Relaxed structures from a DFT study of F on O's site in amorphous In-Ga oxide (In:Ga = 1:2)

They can include metastable forms and reference structures, such as a clean host or a free molecule. Learned potentials proposed many of the starting structures, and made any amorphous part.

A periodic cell (FGa48In24O107, charge +1), relaxed in r2SCAN:
180
Lattice="13.1128 0 0 0 13.1128 0 0 0 13.1128" pbc="T T T"
Ga 6.154 8.617 0.12
O 7.553 11.702 0.065
O 12.485 12.588 0.057
Ga 1.988 6.929 0.283
In 11.729 10.643 0.35
In 6.999 5.084 0.361
O 11.402 7.379 0.416
O 1.945 11.005 0.465
O 8.011 3.203 0.626
In 12.704 4.018 0.573
O 10.642 4.253 0.551
O 3.337 5.736 0.595
Ga 1.129 12.692 0.736
O 3.005 2.755 0.875
In 9.368 7.72 0.865
O 7.725 8.972 0.998
O 5.74 0.673 1.061
In 11.263 0.966 1.091
O 4.662 8.833 1.157
O 0.97 7.869 1.45
In 3.951 10.981 1.361
O 10.185 9.78 1.484
Ga 4.117 1.447 1.554
O 12.938 2.139 1.603
Ga 9.315 3.8 1.829
In 8.493 11.025 1.787
Ga 12.422 7.097 1.925
O 3.21 13.007 1.924
In 3.845 4.371 2.119
O 8.249 5.332 2.119
O 12.823 5.336 2.177
O 5.51 5.833 2.246
O 10.11 2.284 2.44
O 12.638 10.331 2.357
O 10.743 12.507 2.375
O 5.754 11.303 2.52
O 0.586 12.879 2.542
O 8.197 13.003 2.503
Ga 4.738 7.611 2.59
Ga 6.412 13.078 2.681
O 10.197 7.53 2.841
O 4.683 2.609 2.915
In 1.372 9.11 3.062
Ga 11.069 9.281 3.118
O 2.843 10.499 3.114
Ga 0.139 1.57 3.372
O 3.099 7.439 3.383
Ga 12.205 11.866 3.426
Ga 6.859 5.36 3.541
O 12.56 8.104 3.547
O 2.335 4.158 3.552
Ga 0.602 4.716 3.606
O 8.117 10.22 3.749
In 9.699 0.775 3.83
O 5.918 8.441 3.757
In 2.318 12.464 3.778
Ga 6.26 10.236 3.948
O 7.09 3.58 4.011
O 12.757 3.229 4.129
O 1.78 1.379 4.317
Ga 9.627 6.616 4.349
O 11.947 0.535 4.378
O 5.947 0.564 4.363
O 10.826 10.594 4.423
O 9.986 4.811 4.546
O 7.814 6.614 4.529
Ga 5.717 2.401 4.557
Ga 2.599 2.886 4.92
O 0.456 5.873 4.94
O 5.44 5.821 4.972
Ga 9.111 11.034 5.047
O 0.331 11.549 4.977
Ga 11.292 3.615 5.162
Ga 3.055 7.47 5.236
O 1.574 8.666 5.318
O 8.631 12.777 5.256
O 10.047 2.27 5.429
Ga 6.29 7.463 5.382
O 4.306 3.201 5.545
In 8.419 3.489 5.642
In 12.718 7.612 5.624
O 6.054 11.034 5.585
O 2.929 11.937 5.635
O 10.533 7.585 5.661
O 4.581 8.234 5.982
Ga 6.971 0.106 6.202
Ga 4.377 4.986 6.225
O 2.784 5.915 6.194
O 6.824 2.065 6.261
In 12.605 12.958 6.266
In 1.533 10.467 6.373
Ga 4.504 11.517 6.416
O 1.707 3.444 6.463
O 12.143 4.296 6.633
Ga 0.957 5.145 6.599
O 9.17 10.263 6.76
O 7.237 7.885 6.924
Ga 10.513 8.941 6.937
O 7.673 4.691 7.096
O 12.33 9.065 7.128
O 5.132 13.047 7.206
O 0.216 6.607 7.445
O 3.472 10.249 7.501
O 10.944 12.764 7.514
O 13.031 1.308 7.637
Ga 4.674 8.764 7.74
O 7.83 12.535 7.767
O 4.962 4.763 7.915
Ga 7.738 9.431 7.891
Ga 1.31 2.457 7.998
In 8.457 6.326 7.992
In 6.374 3.244 8.111
O 1.069 11.599 8.072
O 9.452 8.146 8.29
Ga 11.754 4.179 8.39
O 6.005 9.88 8.358
Ga 9.534 11.773 8.382
Ga 4.176 0.684 8.621
O 2.724 1.699 8.73
O 8.151 2.326 8.732
O 10.044 4.958 8.702
O 4.271 7.283 8.662
Ga 11.581 0.866 8.794
Ga 0.038 7.851 8.761
O 0.464 3.939 8.869
O 11.067 2.583 9.137
O 10.964 10.523 9.09
O 1.193 9.229 9.231
Ga 2.529 10.762 9.155
O 5.584 1.631 9.375
Ga 9.403 3.357 9.427
O 8.506 10.339 9.385
In 7.458 0.505 9.515
Ga 5.346 5.833 9.46
O 7.126 6.681 9.636
In 12.875 11.013 9.67
O 3.781 12.297 9.728
Ga 10.136 9.023 9.838
O 11.678 7.979 9.894
O 9.508 13.063 9.857
O 6.134 4.15 10.122
O 0.972 6.716 10.143
O 3.669 9.622 10.132
In 2.865 7.684 10.197
O 12.181 12.981 10.25
In 5.412 10.605 10.276
In 0.806 4.67 10.805
O 6.685 12.12 10.79
O 4.175 6.164 10.889
O 1.669 11.28 10.888
Ga 5.686 2.69 11.144
O 11.716 5.291 11.136
O 9.174 3.565 11.227
O 2.758 3.775 11.298
Ga 7.673 7.337 11.266
Ga 10.656 12.848 11.312
O 9.147 8.554 11.362
O 6.518 9.266 11.518
In 8.261 10.603 11.543
Ga 3.083 12.501 11.487
F 4.364 1.439 11.728
O 7.064 1.434 11.674
In 12.454 7.282 11.69
Ga 10.17 4.939 12.002
O 12.811 9.536 12.014
O 10.251 11.205 12.015
O 0.379 2.997 12.094
Ga 3.963 4.897 12.136
O 2.372 8.282 12.198
Ga 1.499 9.896 12.183
Ga 8.61 2.191 12.369
Ga 2.116 2.408 12.397
O 8.817 6.146 12.444
O 2.026 0.546 12.466
O 10.075 1.077 12.494
O 4.535 11.784 12.47
O 6.391 6.885 12.594
Ga 6.224 12.858 12.565
O 5.395 3.889 12.719
O 0.677 5.812 12.708

A periodic cell (FGa48In24O107, charge +1), relaxed in HSE06:
180
Lattice="13.1128 0 0 0 13.1128 0 0 0 13.1128" pbc="T T T"
O 12.44 12.573 0.043
Ga 6.153 8.61 0.119
O 7.544 11.662 0.051
Ga 1.998 6.935 0.276
In 11.697 10.63 0.349
In 6.994 5.085 0.354
O 11.392 7.368 0.445
O 1.967 11.043 0.421
O 8.011 3.215 0.586
In 12.69 4.023 0.579
O 10.637 4.256 0.564
O 3.327 5.722 0.591
Ga 1.073 12.68 0.695
O 3.027 2.747 0.877
In 9.369 7.697 0.902
O 7.725 8.934 1.006
O 5.778 0.672 1.056
In 11.236 0.968 1.084
O 4.679 8.84 1.171
In 3.954 10.996 1.37
O 1 7.862 1.466
O 10.171 9.786 1.493
Ga 4.161 1.458 1.554
O 12.891 2.143 1.6
Ga 9.292 3.79 1.811
In 8.437 10.963 1.783
Ga 12.454 7.103 1.92
O 3.312 13.011 1.98
In 3.835 4.374 2.12
O 8.223 5.315 2.11
O 12.853 5.342 2.165
O 5.487 5.843 2.265
O 10.056 2.265 2.421
O 12.633 10.337 2.352
O 10.772 12.537 2.387
O 5.765 11.289 2.526
O 0.611 12.892 2.512
O 8.207 12.936 2.505
Ga 4.74 7.624 2.607
Ga 6.426 13.063 2.678
O 4.712 2.637 2.898
O 10.174 7.55 2.866
In 1.371 9.108 3.068
Ga 11.067 9.288 3.118
O 2.803 10.517 3.081
Ga 0.135 1.584 3.357
O 3.104 7.469 3.405
Ga 12.223 11.875 3.412
Ga 6.844 5.369 3.544
O 12.559 8.108 3.541
O 2.331 4.164 3.552
Ga 0.601 4.728 3.611
In 9.697 0.76 3.813
O 5.905 8.449 3.788
O 8.111 10.209 3.764
In 2.33 12.49 3.753
O 7.085 3.598 4.029
Ga 6.262 10.238 3.967
O 12.747 3.247 4.114
O 1.773 1.396 4.301
O 5.986 0.585 4.351
O 11.962 0.554 4.366
Ga 9.619 6.623 4.364
O 10.826 10.603 4.414
O 7.806 6.617 4.524
Ga 5.718 2.412 4.551
O 9.98 4.823 4.565
Ga 2.586 2.896 4.923
O 0.447 5.888 4.941
O 5.445 5.825 4.988
Ga 9.117 11.031 5.043
O 0.328 11.58 4.981
Ga 11.286 3.621 5.156
O 8.645 12.776 5.25
Ga 3.056 7.484 5.25
O 1.573 8.686 5.324
O 10.037 2.279 5.397
Ga 6.289 7.46 5.399
O 4.296 3.206 5.528
In 8.418 3.493 5.635
In 12.721 7.628 5.63
O 6.053 11.053 5.588
O 2.956 11.934 5.59
O 10.544 7.583 5.657
O 4.58 8.226 6.011
Ga 6.986 0.121 6.196
Ga 4.373 4.985 6.223
O 2.785 5.917 6.186
In 12.583 12.988 6.241
O 6.827 2.074 6.265
In 1.565 10.506 6.335
Ga 4.511 11.535 6.419
O 1.7 3.456 6.468
O 12.146 4.288 6.628
Ga 0.956 5.16 6.59
O 9.167 10.25 6.753
O 7.252 7.875 6.932
Ga 10.5 8.925 6.936
O 7.72 4.669 7.123
O 12.309 9.049 7.139
O 5.126 13.055 7.216
O 0.228 6.616 7.445
O 3.477 10.266 7.492
O 10.962 12.751 7.519
O 13.047 1.293 7.637
Ga 4.658 8.769 7.761
O 7.839 12.55 7.76
O 4.993 4.767 7.898
Ga 7.736 9.425 7.89
Ga 1.309 2.464 8.003
In 8.457 6.316 8.014
O 1.098 11.597 8.047
In 6.385 3.239 8.115
O 9.456 8.13 8.294
Ga 11.755 4.165 8.379
O 6.005 9.862 8.375
Ga 9.533 11.77 8.383
Ga 4.175 0.679 8.64
O 2.733 1.706 8.701
O 10.061 4.952 8.715
O 4.265 7.281 8.675
Ga 11.596 0.859 8.789
O 8.142 2.323 8.768
Ga 0.037 7.846 8.774
O 0.449 3.925 8.894
O 11.061 2.567 9.106
O 10.959 10.518 9.095
O 1.153 9.254 9.243
Ga 2.524 10.759 9.152
O 5.591 1.621 9.373
Ga 9.412 3.352 9.422
O 8.507 10.338 9.369
In 7.455 0.493 9.511
Ga 5.345 5.824 9.458
O 7.131 6.66 9.648
In 12.876 11.024 9.583
O 3.761 12.294 9.746
Ga 10.143 9.012 9.832
O 11.686 7.977 9.916
O 9.498 13.044 9.859
O 6.117 4.137 10.11
O 0.987 6.72 10.145
O 3.668 9.611 10.101
In 2.876 7.671 10.214
O 12.174 12.96 10.235
In 5.404 10.596 10.281
In 0.798 4.68 10.818
O 6.676 12.11 10.781
O 4.181 6.155 10.889
O 1.65 11.266 10.88
Ga 5.695 2.681 11.139
O 9.2 3.559 11.223
O 11.719 5.3 11.173
O 2.74 3.787 11.309
Ga 7.681 7.327 11.271
O 9.129 8.555 11.336
Ga 10.655 12.827 11.305
O 6.507 9.275 11.527
In 8.257 10.595 11.519
Ga 3.056 12.469 11.509
O 7.066 1.422 11.668
F 4.353 1.475 11.726
In 12.444 7.281 11.712
Ga 10.167 4.937 12.015
O 10.239 11.189 12.003
O 0.39 3.021 12.12
Ga 3.963 4.889 12.135
O 12.813 9.48 12.104
O 2.388 8.293 12.2
Ga 1.483 9.89 12.182
Ga 8.613 2.185 12.346
Ga 2.123 2.413 12.408
O 2.018 0.548 12.478
O 10.071 1.065 12.482
O 8.824 6.152 12.455
O 4.533 11.793 12.479
O 6.402 6.883 12.593
Ga 6.232 12.838 12.564
O 5.407 3.901 12.704
O 0.674 5.839 12.706

A periodic cell (FGa48In24O107, charge -1), relaxed in r2SCAN:
180
Lattice="13.1128 0 0 0 13.1128 0 0 0 13.1128" pbc="T T T"
O 7.536 11.713 0.098
O 12.509 12.599 0.053
O 5.299 4.153 0.202
Ga 6.201 8.616 0.236
Ga 1.986 6.931 0.273
In 11.754 10.672 0.365
In 12.938 3.958 0.536
O 10.837 4.158 0.513
In 7.128 5.013 0.528
O 11.364 7.335 0.46
O 1.807 10.953 0.503
O 8.178 3.175 0.643
O 3.376 5.87 0.638
Ga 1.171 12.71 0.738
O 3.025 2.64 0.773
In 9.329 7.742 0.858
O 5.707 0.588 1.102
In 11.309 0.952 1.104
O 7.759 9.102 1.069
O 4.688 8.761 1.243
In 3.876 10.84 1.329
O 1.009 7.89 1.474
O 10.215 9.791 1.454
Ga 4.074 1.358 1.564
O 13.015 2.107 1.574
Ga 9.489 3.789 1.829
Ga 12.512 7.038 1.849
In 8.55 11.054 1.794
O 3.122 12.918 1.846
In 3.965 4.298 1.918
O 8.369 5.26 2.247
O 12.922 5.285 2.16
O 5.518 5.871 2.417
O 12.624 10.281 2.398
O 10.741 12.482 2.388
O 10.209 2.255 2.487
O 0.549 12.869 2.537
O 8.185 13.008 2.543
O 5.663 11.264 2.561
Ga 4.69 7.561 2.685
Ga 6.389 13.001 2.699
O 10.01 7.617 2.884
O 4.578 2.495 2.973
In 1.329 9.064 3.147
Ga 11.043 9.238 3.097
O 2.819 10.435 3.106
Ga 0.168 1.546 3.372
Ga 12.206 11.825 3.447
O 2.422 4.141 3.476
O 3.064 7.457 3.511
O 12.482 7.992 3.519
Ga 0.697 4.705 3.608
Ga 6.801 5.352 3.659
O 8.088 10.237 3.739
In 2.265 12.381 3.766
In 9.726 0.743 3.86
O 5.86 8.421 3.883
O 7.024 3.553 4.024
Ga 6.246 10.208 3.958
O 12.806 3.221 4.115
O 1.82 1.347 4.296
Ga 9.559 6.571 4.312
O 5.938 0.498 4.384
O 11.963 0.524 4.402
O 10.791 10.536 4.43
Ga 5.685 2.336 4.55
O 10.015 4.775 4.509
O 7.771 6.558 4.652
Ga 2.659 2.876 4.844
O 0.511 5.86 4.947
O 0.334 11.495 4.904
Ga 11.334 3.587 5.146
O 5.414 5.803 5.134
Ga 9.091 10.998 5.051
O 8.64 12.745 5.288
O 10.068 2.259 5.434
Ga 3.017 7.469 5.355
O 1.495 8.625 5.377
Ga 6.205 7.463 5.505
O 4.328 3.159 5.61
In 8.447 3.494 5.566
In 12.624 7.537 5.612
O 6.075 11.01 5.62
O 2.898 11.84 5.606
O 10.437 7.454 5.708
Ga 6.948 0.017 6.187
O 6.875 1.986 6.219
O 4.517 8.239 6.156
O 2.773 5.893 6.311
In 12.647 12.943 6.293
O 1.727 3.435 6.407
Ga 4.351 4.944 6.352
In 1.423 10.425 6.449
Ga 4.464 11.415 6.383
O 12.141 4.317 6.617
Ga 0.953 5.142 6.632
O 9.073 10.23 6.757
Ga 10.393 8.888 6.895
O 7.21 7.844 7.008
O 12.194 9.044 7.044
O 7.729 4.596 7.112
O 5.059 12.992 7.135
O 0.151 6.612 7.458
O 3.421 10.254 7.51
O 10.878 12.841 7.48
O 12.96 1.452 7.593
O 0.759 11.929 7.738
O 7.766 12.597 7.832
Ga 1.288 2.5 7.96
In 6.36 3.09 7.953
O 5.051 4.638 8.007
In 8.466 6.309 7.953
Ga 4.544 8.692 7.982
Ga 7.684 9.421 7.961
O 9.395 8.165 8.325
Ga 11.757 4.245 8.386
Ga 9.493 11.844 8.396
Ga 4.073 0.535 8.521
O 5.961 9.766 8.517
O 4.225 7.014 8.643
Ga 11.522 0.946 8.738
O 2.787 1.826 8.718
O 10.042 5.006 8.664
Ga 0.007 7.958 8.705
O 1.059 9.526 8.702
O 0.496 4.033 8.821
O 8.007 2.393 8.926
O 11.017 2.656 9.097
O 10.932 10.62 9.069
Ga 2.578 10.581 9.209
O 5.37 1.642 9.305
Ga 9.361 3.431 9.403
O 8.501 10.367 9.411
In 12.863 11.21 9.431
Ga 5.416 5.828 9.562
In 7.382 0.513 9.656
O 7.271 6.427 9.735
O 3.66 12.186 9.66
Ga 10.113 9.112 9.827
O 9.494 0.008 9.856
O 11.659 8.097 9.861
O 3.702 9.294 9.893
O 0.912 7.014 10.117
O 12.176 13.085 10.2
In 3.006 7.315 10.397
Ga 4.239 2.727 10.484
In 5.327 10.426 10.505
O 5.357 4.188 10.572
In 0.815 4.879 10.752
O 1.615 11.126 10.796
O 6.608 12.017 10.82
O 2.838 5.171 10.979
O 11.76 5.319 10.993
O 9.236 3.608 11.212
O 4.903 6.734 11.191
Ga 7.739 7.268 11.338
Ga 10.668 12.878 11.291
O 9.173 8.563 11.377
Ga 3.122 12.363 11.508
O 6.58 9.154 11.595
In 8.244 10.604 11.582
O 7.309 1.265 11.677
In 12.365 7.36 11.677
F 4.657 0.561 11.805
O 0.787 3.152 11.999
Ga 10.306 4.905 12.006
O 10.248 11.247 12.017
Ga 2.44 2.307 12.142
Ga 4.362 5.215 12.107
O 12.776 9.458 12.114
O 2.405 8.297 12.209
Ga 1.449 9.851 12.21
Ga 8.692 2.205 12.318
O 4.271 11.153 12.339
O 2.041 0.45 12.383
O 10.216 1.147 12.469
O 8.992 6.11 12.456
Ga 6.377 13.019 12.547
O 0.565 5.924 12.727
O 6.777 6.923 12.937

A periodic cell (FGa48In24O107, charge -1), relaxed in HSE06:
180
Lattice="13.1128 0 0 0 13.1128 0 0 0 13.1128" pbc="T T T"
O 7.493 11.638 0.083
O 12.474 12.585 0.052
O 5.278 4.163 0.198
Ga 6.198 8.567 0.225
Ga 1.982 6.931 0.268
In 11.711 10.667 0.361
In 12.916 3.969 0.547
O 10.827 4.172 0.522
In 7.091 5.011 0.546
O 11.378 7.36 0.473
O 1.823 10.967 0.488
O 8.165 3.199 0.603
O 3.35 5.848 0.631
Ga 1.127 12.687 0.71
O 3.041 2.615 0.783
In 9.352 7.712 0.89
O 5.756 0.592 1.107
In 11.296 0.961 1.099
O 7.749 9.005 1.097
O 4.704 8.756 1.25
In 3.889 10.843 1.332
O 1.031 7.882 1.492
O 10.188 9.804 1.471
Ga 4.117 1.353 1.565
O 12.977 2.121 1.583
Ga 9.463 3.783 1.809
In 8.458 10.962 1.792
In 3.952 4.29 1.907
Ga 12.527 7.053 1.855
O 3.213 12.902 1.885
O 8.35 5.251 2.234
O 12.932 5.298 2.155
O 5.507 5.875 2.426
O 12.614 10.293 2.381
O 10.793 12.529 2.413
O 10.153 2.241 2.463
O 0.588 12.884 2.517
O 8.208 12.921 2.54
O 5.686 11.25 2.569
Ga 4.695 7.571 2.7
Ga 6.416 12.988 2.699
O 10.043 7.609 2.892
O 4.608 2.514 2.956
In 1.337 9.067 3.146
Ga 11.051 9.256 3.097
O 2.803 10.44 3.082
Ga 0.178 1.557 3.368
Ga 12.239 11.84 3.434
O 2.418 4.142 3.474
O 3.074 7.476 3.527
O 12.501 8.018 3.521
Ga 0.698 4.716 3.605
Ga 6.795 5.365 3.667
In 2.289 12.395 3.745
In 9.74 0.723 3.843
O 8.075 10.208 3.766
O 5.843 8.431 3.913
O 7.025 3.573 4.043
Ga 6.238 10.211 3.989
O 12.805 3.237 4.105
O 1.83 1.36 4.286
Ga 9.564 6.576 4.321
O 5.984 0.521 4.374
O 12.001 0.544 4.412
O 10.792 10.543 4.426
Ga 5.688 2.35 4.541
O 10.009 4.783 4.526
O 7.774 6.577 4.635
Ga 2.649 2.889 4.85
O 0.504 5.872 4.939
O 0.346 11.51 4.895
Ga 9.097 10.994 5.044
Ga 11.332 3.591 5.135
O 5.431 5.808 5.144
O 8.653 12.743 5.277
O 10.062 2.264 5.396
Ga 3.024 7.482 5.364
O 1.504 8.643 5.382
Ga 6.211 7.465 5.518
O 4.324 3.169 5.593
In 8.452 3.494 5.56
In 12.637 7.555 5.613
O 6.068 11.036 5.631
O 2.919 11.831 5.574
O 10.46 7.461 5.691
Ga 6.969 0.037 6.18
O 6.875 1.999 6.227
O 4.519 8.234 6.179
Ga 4.359 4.946 6.346
O 2.781 5.892 6.291
In 12.653 12.95 6.285
O 1.726 3.449 6.419
In 1.456 10.451 6.422
Ga 4.466 11.442 6.399
O 12.147 4.307 6.609
Ga 0.956 5.157 6.612
O 9.071 10.214 6.745
Ga 10.385 8.873 6.888
O 7.221 7.833 7.016
O 7.779 4.575 7.13
O 12.18 9.022 7.061
O 5.043 13.016 7.143
O 0.172 6.62 7.447
O 3.425 10.274 7.516
O 10.898 12.84 7.483
O 12.999 1.434 7.612
O 0.752 11.919 7.709
O 7.776 12.621 7.825
Ga 1.293 2.523 7.98
In 6.373 3.091 7.96
O 5.091 4.652 7.986
In 8.458 6.298 7.981
Ga 4.537 8.696 7.997
Ga 7.685 9.415 7.958
O 9.399 8.15 8.322
Ga 11.753 4.23 8.368
Ga 9.499 11.852 8.396
Ga 4.074 0.546 8.542
O 5.966 9.742 8.538
Ga 11.548 0.942 8.734
O 2.813 1.875 8.727
O 10.054 5.003 8.678
O 4.208 7.016 8.652
Ga 0.004 7.963 8.7
O 1.053 9.537 8.701
O 0.469 4.021 8.851
O 7.987 2.403 8.971
O 11.003 2.641 9.057
O 10.931 10.626 9.072
Ga 2.572 10.582 9.214
O 5.37 1.65 9.314
Ga 9.366 3.427 9.4
O 8.506 10.372 9.385
In 12.86 11.208 9.393
Ga 5.397 5.835 9.566
In 7.38 0.505 9.656
O 7.263 6.416 9.745
O 3.624 12.205 9.665
Ga 10.119 9.108 9.81
O 11.67 8.112 9.872
O 3.698 9.296 9.887
O 9.484 13.11 9.858
O 0.903 7.017 10.113
O 12.168 13.067 10.193
Ga 4.185 2.734 10.448
In 2.984 7.31 10.393
In 5.323 10.401 10.528
O 5.298 4.195 10.556
In 0.793 4.883 10.769
O 1.601 11.118 10.794
O 6.597 12.002 10.803
O 2.807 5.171 10.976
O 11.757 5.34 11.023
O 9.259 3.607 11.209
O 4.861 6.733 11.186
Ga 7.762 7.259 11.337
O 9.16 8.576 11.341
Ga 10.661 12.874 11.286
In 8.24 10.601 11.545
Ga 3.11 12.349 11.519
O 6.583 9.146 11.606
O 7.339 1.22 11.681
In 12.366 7.369 11.683
F 4.655 0.534 11.838
O 0.784 3.17 12.033
Ga 10.301 4.915 12.015
O 10.225 11.251 12.012
Ga 4.334 5.21 12.097
Ga 2.427 2.3 12.164
O 2.384 8.296 12.201
O 12.769 9.453 12.155
Ga 1.436 9.852 12.214
Ga 8.696 2.206 12.302
O 4.256 11.131 12.335
O 2.032 0.438 12.4
O 10.22 1.149 12.463
O 9.014 6.144 12.463
Ga 6.385 12.996 12.547
O 0.552 5.939 12.732
O 6.751 6.879 12.886

A periodic cell (Ga48In24O108), relaxed in r2SCAN:
180
Lattice="13.1128 0 0 0 13.1128 0 0 0 13.1128" pbc="T T T"
O 12.398 12.574 0.025
Ga 6.145 8.568 0.095
O 7.669 11.729 0.058
Ga 2.027 6.937 0.233
O 5.241 4.007 0.264
In 11.645 10.655 0.383
O 1.964 11.033 0.364
O 10.756 4.152 0.547
In 6.991 5.077 0.481
O 11.348 7.203 0.506
O 8.067 3.235 0.613
In 12.848 3.931 0.599
O 3.387 5.835 0.599
Ga 1.054 12.663 0.655
O 2.897 2.657 0.992
In 9.343 7.63 0.991
O 7.703 8.912 1.019
O 5.819 0.721 1.109
In 11.212 0.967 1.093
O 4.678 8.818 1.165
In 3.952 10.95 1.336
O 1.05 7.829 1.485
O 10.146 9.759 1.497
Ga 4.141 1.437 1.61
O 12.925 2.057 1.61
Ga 9.38 3.799 1.814
In 8.38 10.9 1.828
Ga 12.543 7.021 1.878
In 3.926 4.346 1.994
O 3.374 12.939 2.006
O 8.326 5.344 2.171
O 12.93 5.265 2.192
O 5.561 5.927 2.358
O 12.632 10.281 2.389
O 10.82 12.507 2.418
O 10.086 2.258 2.467
O 5.824 11.258 2.513
O 0.648 12.824 2.506
Ga 4.725 7.635 2.631
O 8.236 12.903 2.552
Ga 6.449 13.053 2.692
O 4.62 2.569 3.035
O 10.033 7.629 2.979
In 1.369 9.052 3.119
Ga 11.075 9.246 3.121
O 2.851 10.431 3.061
Ga 0.207 1.514 3.372
O 3.115 7.427 3.46
O 12.516 7.993 3.527
Ga 12.27 11.825 3.462
O 2.467 4.194 3.581
Ga 0.719 4.686 3.633
Ga 6.844 5.393 3.611
O 5.896 8.46 3.837
O 8.096 10.155 3.819
In 2.345 12.388 3.767
In 9.77 0.709 3.852
O 7.077 3.604 4.011
Ga 6.247 10.25 4.014
O 12.832 3.2 4.104
O 1.863 1.349 4.306
O 6.002 0.549 4.377
O 12.055 0.49 4.432
Ga 9.602 6.609 4.423
O 10.843 10.539 4.451
Ga 5.739 2.394 4.569
O 10.044 4.805 4.565
O 7.793 6.573 4.659
Ga 2.714 2.865 4.884
O 0.546 5.851 4.969
Ga 9.145 10.985 5.048
O 0.372 11.431 4.975
Ga 11.361 3.554 5.135
O 5.405 5.831 5.129
Ga 3.06 7.421 5.301
O 1.537 8.563 5.32
O 8.691 12.73 5.276
O 10.085 2.24 5.402
Ga 6.239 7.482 5.457
In 8.49 3.51 5.561
In 12.655 7.517 5.623
O 6.067 11.143 5.622
O 2.897 11.794 5.618
O 4.384 3.182 5.676
O 10.489 7.519 5.781
O 4.539 8.307 6.036
Ga 6.982 0.022 6.116
O 6.928 2.014 6.215
In 12.757 12.858 6.322
O 1.773 3.426 6.437
Ga 4.37 4.973 6.385
O 2.792 5.929 6.381
Ga 4.472 11.557 6.448
In 1.526 10.278 6.478
O 12.197 4.197 6.613
Ga 0.964 5.105 6.639
O 9.151 10.258 6.781
O 7.22 7.901 6.985
Ga 10.528 8.964 6.988
O 7.728 4.632 7.084
O 12.353 9.035 7.079
O 5.051 13.111 7.207
O 13.091 6.45 7.508
O 10.976 12.787 7.495
O 13.047 1.325 7.615
O 3.542 10.362 7.603
O 7.804 12.575 7.746
Ga 4.664 8.819 7.8
In 6.38 3.146 7.923
In 8.454 6.346 7.933
Ga 1.297 2.489 7.982
Ga 7.747 9.44 7.96
O 0.957 11.637 7.966
O 5.042 4.696 8.08
O 9.457 8.16 8.341
Ga 9.512 11.814 8.323
Ga 11.799 4.364 8.373
O 6.024 9.886 8.448
Ga 4.079 0.667 8.622
O 1.582 8.969 8.585
Ga 11.529 0.999 8.701
O 10.055 5.072 8.662
O 4.376 7.276 8.666
Ga 0.111 7.844 8.713
O 2.691 1.751 8.783
O 8.029 2.457 8.945
O 0.502 3.993 8.861
O 10.927 10.53 8.924
O 11.04 2.711 9.015
Ga 2.458 10.71 9.21
O 5.544 1.651 9.297
Ga 9.411 3.477 9.392
O 8.523 10.384 9.408
In 7.443 0.51 9.512
In 12.704 11.292 9.523
Ga 5.361 5.857 9.581
O 7.208 6.486 9.692
O 9.484 0.002 9.801
O 3.67 12.328 9.818
O 11.829 8.197 9.923
Ga 10.176 9.066 9.851
O 0.978 6.75 10.126
In 2.875 7.702 10.137
O 12.1 0.066 10.22
O 3.624 9.662 10.23
In 5.358 10.647 10.356
O 1.263 10.962 10.664
O 5.72 4.245 10.761
In 0.89 4.702 10.83
O 6.682 12.152 10.794
Ga 5.487 2.483 11.033
O 11.72 5.34 11.047
O 4.233 6.358 10.986
O 9.241 3.598 11.21
Ga 7.819 7.173 11.295
O 9.155 8.515 11.326
Ga 10.598 12.895 11.289
O 2.833 3.939 11.376
In 8.253 10.57 11.537
O 6.482 9.337 11.565
Ga 3.411 12.908 11.603
O 7.013 1.447 11.676
In 12.434 7.285 11.723
O 4.135 1.516 11.778
O 10.297 11.166 11.857
Ga 10.27 4.915 12.045
O 0.517 2.996 12.074
Ga 4.209 4.942 12.123
O 2.306 8.291 12.137
Ga 1.389 9.873 12.182
Ga 8.573 2.247 12.309
O 12.755 9.342 12.349
O 1.926 0.502 12.43
Ga 2.321 2.405 12.351
O 9.993 1.067 12.501
O 8.896 6.094 12.506
O 4.647 11.827 12.523
O 6.481 6.854 12.585
Ga 6.325 12.881 12.627
O 0.649 5.838 12.72
